Relaxed structures from a DFT study of the Au adatom on Au-terminated fluorite AuAl2(100)

They can include metastable forms and reference structures, such as a clean host or a free molecule. Learned potentials proposed many of the starting structures, and made any amorphous part.

A slab (Al48Au33), relaxed in r2SCAN with the first 32 atoms held:
81
Lattice="8.5024 -8.5024 0 8.5024 8.5024 0 0 0 24" pbc="T T F"
Au 6.377 -6.377 6.5
Au 2.126 -2.126 6.5
Au 6.377 -2.126 6.5
Au 10.628 -2.126 6.5
Au 2.126 2.126 6.5
Au 6.377 2.126 6.5
Au 10.628 2.126 6.5
Au 6.377 6.377 6.5
Al 8.502 -6.377 8.003
Al 6.377 -4.251 8.003
Al 10.628 -4.251 8.003
Al 4.251 -2.126 8.003
Al 8.502 -2.126 8.003
Al 12.754 -2.126 8.003
Al 2.126 0 8.003
Al 6.377 0 8.003
Al 10.628 0 8.003
Al 14.879 0 8.003
Al 4.251 2.126 8.003
Al 8.502 2.126 8.003
Al 12.754 2.126 8.003
Al 6.377 4.251 8.003
Al 10.628 4.251 8.003
Al 8.502 6.377 8.003
Au 4.251 -4.251 9.506
Au 8.502 -4.251 9.506
Au 0 0 9.506
Au 4.251 0 9.506
Au 8.502 0 9.506
Au 12.754 0 9.506
Au 4.251 4.251 9.506
Au 8.502 4.251 9.506
Al 8.474 -6.393 10.998
Al 6.376 -4.249 11.029
Al 10.628 -4.169 10.958
Al 4.258 -2.111 10.986
Al 8.497 -2.11 11.021
Al 12.758 -2.11 11.021
Al 2.126 0.005 11.039
Al 6.382 0.016 11.037
Al 10.628 -0.002 11.017
Al 14.874 0.016 11.037
Al 4.28 2.11 10.998
Al 8.487 2.117 11.025
Al 12.769 2.117 11.024
Al 10.628 4.212 10.961
Al 6.378 4.253 11.029
Al 8.496 6.392 10.986
Au 10.628 -6.294 12.363
Au 6.376 -6.363 12.533
Au 6.388 -2.115 12.496
Au 10.628 -2.101 12.542
Au 14.868 -2.115 12.496
Au 6.378 2.139 12.534
Au 10.628 2.098 12.521
Au 10.628 6.335 12.459
Al 4.279 -2.078 13.871
Al 10.629 4.203 13.881
Al 8.474 6.425 13.871
Al 8.54 -6.417 13.951
Al 10.628 -4.231 13.952
Al 8.454 -2.142 14.032
Al 12.802 -2.143 14.032
Al 4.214 2.085 13.952
Al 6.342 -4.231 14.082
Al 6.13 0.012 14.114
Al 10.628 0.007 14.092
Al 15.126 0.012 14.113
Al 8.464 2.184 14.058
Al 12.793 2.183 14.058
Al 6.412 4.272 14.083
Au 0.558 -0.059 15.177
Au 3.693 -0.059 15.177
Au 8.385 0.015 15.288
Au 12.871 0.015 15.288
Au 8.518 -4.295 15.354
Au 4.123 -4.113 15.36
Au 4.235 4.208 15.354
Au 8.632 4.391 15.361
Au 10.628 -6.256 15.602
Al 10.628 6.352 15.627

A slab (Al48Au33), relaxed in r2SCAN with the first 32 atoms held:
81
Lattice="8.5024 -8.5024 0 8.5024 8.5024 0 0 0 24" pbc="T T F"
Au 6.377 -6.377 6.5
Au 2.126 -2.126 6.5
Au 6.377 -2.126 6.5
Au 10.628 -2.126 6.5
Au 2.126 2.126 6.5
Au 6.377 2.126 6.5
Au 10.628 2.126 6.5
Au 6.377 6.377 6.5
Al 8.502 -6.377 8.003
Al 6.377 -4.251 8.003
Al 10.628 -4.251 8.003
Al 4.251 -2.126 8.003
Al 8.502 -2.126 8.003
Al 12.754 -2.126 8.003
Al 2.126 0 8.003
Al 6.377 0 8.003
Al 10.628 0 8.003
Al 14.879 0 8.003
Al 4.251 2.126 8.003
Al 8.502 2.126 8.003
Al 12.754 2.126 8.003
Al 6.377 4.251 8.003
Al 10.628 4.251 8.003
Al 8.502 6.377 8.003
Au 4.251 -4.251 9.506
Au 8.502 -4.251 9.506
Au 0 0 9.506
Au 4.251 0 9.506
Au 8.502 0 9.506
Au 12.754 0 9.506
Au 4.251 4.251 9.506
Au 8.502 4.251 9.506
Al 8.48 -6.377 10.986
Al 6.376 -4.248 11.023
Al 10.628 -4.229 10.987
Al 4.254 -2.126 11.023
Al 8.5 -2.125 11.022
Al 12.756 -2.125 11.022
Al 2.126 -0.022 10.987
Al 6.377 -0.003 11.023
Al 10.628 -0.005 11.017
Al 14.879 -0.002 11.022
Al 4.274 2.126 10.986
Al 8.498 2.126 11.017
Al 12.758 2.126 11.017
Al 6.377 4.254 11.023
Al 10.628 4.256 11.017
Al 8.5 6.376 11.023
Au 2.125 2.126 12.411
Au 6.377 -2.125 12.496
Au 10.628 -2.12 12.535
Au 6.383 2.126 12.535
Au 10.628 2.125 12.505
Au 14.873 2.126 12.534
Au 6.376 6.377 12.496
Au 10.628 6.371 12.536
Al 8.508 -6.376 13.951
Al 10.627 -4.257 13.951
Al 6.413 -4.217 14.044
Al 8.469 -2.163 14.044
Al 12.787 -2.163 14.044
Al 4.285 -2.088 14.045
Al 2.125 0.006 13.952
Al 6.341 -0.034 14.044
Al 10.628 0.004 14.025
Al 14.915 -0.033 14.044
Al 4.245 2.125 13.95
Al 8.507 2.126 14.026
Al 12.749 2.126 14.025
Al 10.628 4.247 14.026
Al 6.339 4.286 14.044
Al 8.468 6.415 14.045
Au 4.259 -4.243 15.342
Au 8.495 -0.008 15.342
Au 12.761 -0.008 15.342
Au 8.493 4.261 15.342
Au 8.561 -8.442 15.383
Au 8.562 -4.311 15.382
Au 4.192 0.06 15.382
Au 4.191 4.191 15.382
Au 2.126 2.125 15.668

A slab (Al48Au33), relaxed in r2SCAN with the first 32 atoms held:
81
Lattice="8.5024 -8.5024 0 8.5024 8.5024 0 0 0 24" pbc="T T F"
Au 6.377 -6.377 6.5
Au 2.126 -2.126 6.5
Au 6.377 -2.126 6.5
Au 10.628 -2.126 6.5
Au 2.126 2.126 6.5
Au 6.377 2.126 6.5
Au 10.628 2.126 6.5
Au 6.377 6.377 6.5
Al 8.502 -6.377 8.003
Al 6.377 -4.251 8.003
Al 10.628 -4.251 8.003
Al 4.251 -2.126 8.003
Al 8.502 -2.126 8.003
Al 12.754 -2.126 8.003
Al 2.126 0 8.003
Al 6.377 0 8.003
Al 10.628 0 8.003
Al 14.879 0 8.003
Al 4.251 2.126 8.003
Al 8.502 2.126 8.003
Al 12.754 2.126 8.003
Al 6.377 4.251 8.003
Al 10.628 4.251 8.003
Al 8.502 6.377 8.003
Au 4.251 -4.251 9.506
Au 8.502 -4.251 9.506
Au 0 0 9.506
Au 4.251 0 9.506
Au 8.502 0 9.506
Au 12.754 0 9.506
Au 4.251 4.251 9.506
Au 8.502 4.251 9.506
Al 8.495 -6.373 10.99
Al 6.373 -4.248 11.026
Al 10.628 -4.238 11.002
Al 4.251 -2.125 11.029
Al 8.492 -2.129 11.023
Al 12.754 -2.124 11.017
Al 2.135 -0.015 11.001
Al 6.368 -0.015 11.002
Al 10.633 -0.002 11.023
Al 14.874 -0.002 11.023
Al 4.251 2.121 10.991
Al 8.511 2.129 10.99
Al 12.754 2.126 11.021
Al 6.376 4.265 11.002
Al 10.632 4.254 11.026
Al 8.512 6.374 11.023
Au 2.137 2.13 12.422
Au 6.366 2.13 12.422
Au 2.131 -2.129 12.513
Au 6.371 -2.129 12.513
Au 10.619 -2.131 12.499
Au 10.635 2.13 12.531
Au 14.873 2.13 12.531
Au 6.386 6.372 12.499
Al 8.506 -6.373 13.945
Al 8.499 2.13 13.945
Al 10.806 -4.23 14.047
Al 12.754 -2.278 13.993
Al 8.502 -2.136 14.044
Al 2.177 -0.013 13.977
Al 6.325 -0.013 13.978
Al 10.59 -0.038 14.03
Al 14.918 -0.038 14.03
Al 6.199 4.272 14.048
Al 8.504 6.366 14.044
Al 6.432 -4.21 14.066
Al 4.251 -2.042 14.074
Al 12.754 2.1 14.063
Al 10.573 4.293 14.065
Al 4.251 2.409 14.161
Au 8.625 -4.286 15.346
Au 4.251 -4.234 15.324
Au 12.754 -0.104 15.289
Au 8.381 4.216 15.346
Au 0.051 0.025 15.359
Au 8.452 0.025 15.359
Au 4.251 0.17 15.371
Au 10.562 -6.388 15.616
Au 6.443 2.113 15.616
